Relaxed crystal structures

SbTeSe4 (P2/m), relaxed in optB88-vdW:
{"group": "P2/m", "cell": {"a": 6.88, "b": 3.92, "c": 6.597, "beta": 111.48}, "sites": [["Sb", "1a", 0, 0, 0], ["Te", "1e", 0.5, 0.5, 0], ["Se", "2m", 0.2341, 0, 0.7221], ["Se", "2n", 0.2647, 0.5, 0.2775]]}

Ti2AsTe2 (R-3m), relaxed in r2SCAN+D4:
{"group": "R-3m", "cell": {"a": 3.716, "c": 29.173}, "sites": [["Ti", "6c", 0, 0, 0.3818], ["As", "3a", 0, 0, 0], ["Te", "6c", 0, 0, 0.2247]]}

Zr5As2Te4 (R-3m), relaxed in r2SCAN+D4:
{"group": "R-3m", "cell": {"a": 3.884, "c": 62.062}, "sites": [["Zr", "3a", 0, 0, 0], ["Zr", "6c", 0, 0, 0.0624], ["Zr", "6c", 0, 0, 0.4432], ["As", "6c", 0, 0, 0.2476], ["Te", "6c", 0, 0, 0.1396], ["Te", "6c", 0, 0, 0.3636]]}

Zr5As2Te4 (C2/m), relaxed in r2SCAN+D4:
{"group": "I2/m", "cell": {"a": 6.947, "b": 3.947, "c": 20.475, "beta": 102.79}, "sites": [["Zr", "2a", 0, 0, 0], ["Zr", "4i", 0.1063, 0, 0.1805], ["Zr", "4i", 0.8617, 0, 0.3188], ["As", "4i", 0.4916, 0, 0.2452], ["Te", "4i", 0.7197, 0, 0.0847], ["Te", "4i", 0.2627, 0, 0.4133]]}
